Relaxed crystal structures

Cu2HgF8 (I422), relaxed in r2SCAN+rVV10:
{"group": "I422", "cell": {"a": 5.292, "c": 10.135}, "sites": [["Cu", "4d", 0, 0.5, 0.25], ["Hg", "2a", 0, 0, 0], ["F", "16k", 0.1672, 0.3297, 0.8706]]}

CuHg2S2I (Cmc21), relaxed in r2SCAN+rVV10:
{"group": "Cmc2_1", "cell": {"a": 12.464, "b": 7.231, "c": 6.903}, "sites": [["Cu", "4a", 0, 0.1947, 0.49], ["Hg", "8b", 0.1946, 0.3692, 0.0562], ["S", "8b", 0.1561, 0.3202, 0.4095], ["I", "4a", 0, 0.1584, 0.8762]]}

BiCuHgS3 (R3m), relaxed in r2SCAN+rVV10:
{"group": "R3m", "cell": {"a": 4.032, "c": 29.245}, "sites": [["Bi", "3a", 0, 0, 0], ["S", "3a", "1/3", "2/3", 0.0509], ["Hg", "3a", "1/3", "2/3", 0.1416], ["S", "3a", 0, 0, 0.1714], ["Cu", "3a", 0, 0, 0.2487], ["S", "3a", "1/3", "2/3", 0.272]]}

BiCuHgS3 (Pc), relaxed in r2SCAN+rVV10:
{"group": "Pc", "cell": {"a": 9.776, "b": 3.999, "c": 7.016, "beta": 103.86}, "sites": [["Bi", "2a", 0, 0.2353, 0], ["Cu", "2a", 0.2684, 0.2619, 0.7592], ["Hg", "2a", 0.5584, -0.0009, 0.1022], ["S", "2a", 0.1931, 0.2254, 0.4033], ["S", "2a", 0.5052, 0.3793, 0.8352], ["S", "2a", 0.8438, 0.2359, 0.6202]]}

BiCuHgSe3 (Pc), relaxed in r2SCAN+rVV10:
{"group": "Pc", "cell": {"a": 10.19, "b": 4.165, "c": 7.268, "beta": 103.62}, "sites": [["Bi", "2a", 0, 0.2296, 0], ["Cu", "2a", 0.2673, 0.2538, 0.7597], ["Hg", "2a", 0.5655, 0, 0.1091], ["Se", "2a", 0.1927, 0.2303, 0.4058], ["Se", "2a", 0.503, 0.3867, 0.839], ["Se", "2a", 0.8412, 0.2397, 0.6211]]}

BiCuHgS3 (Pc), relaxed in r2SCAN+rVV10:
{"group": "Pc", "cell": {"a": 9.793, "b": 3.961, "c": 7.319, "beta": 104.57}, "sites": [["Bi", "2a", 0, 0.2348, 0], ["Cu", "2a", 0.2869, 0.2764, 0.3822], ["Hg", "2a", 0.5613, 0.0283, 0.2836], ["S", "2a", 0.1846, 0.2177, 0.7735], ["S", "2a", 0.5128, 0.371, 0.531], ["S", "2a", 0.8442, 0.2417, 0.2999]]}

Bi2Cu2HgS5 (R3m), relaxed in r2SCAN+rVV10:
{"group": "R3m", "cell": {"a": 3.998, "c": 48.254}, "sites": [["Bi", "3a", 0, 0, 0], ["S", "3a", "1/3", "2/3", 0.031], ["Hg", "3a", "1/3", "2/3", 0.0865], ["S", "3a", 0, 0, 0.1048], ["Cu", "3a", 0, 0, 0.1519], ["S", "3a", "1/3", "2/3", 0.1658], ["Bi", "3a", "2/3", "1/3", 0.2037], ["S", "3a", 0, 0, 0.2348], ["Cu", "3a", 0, 0, 0.2816], ["S", "3a", "1/3", "2/3", 0.2955]]}
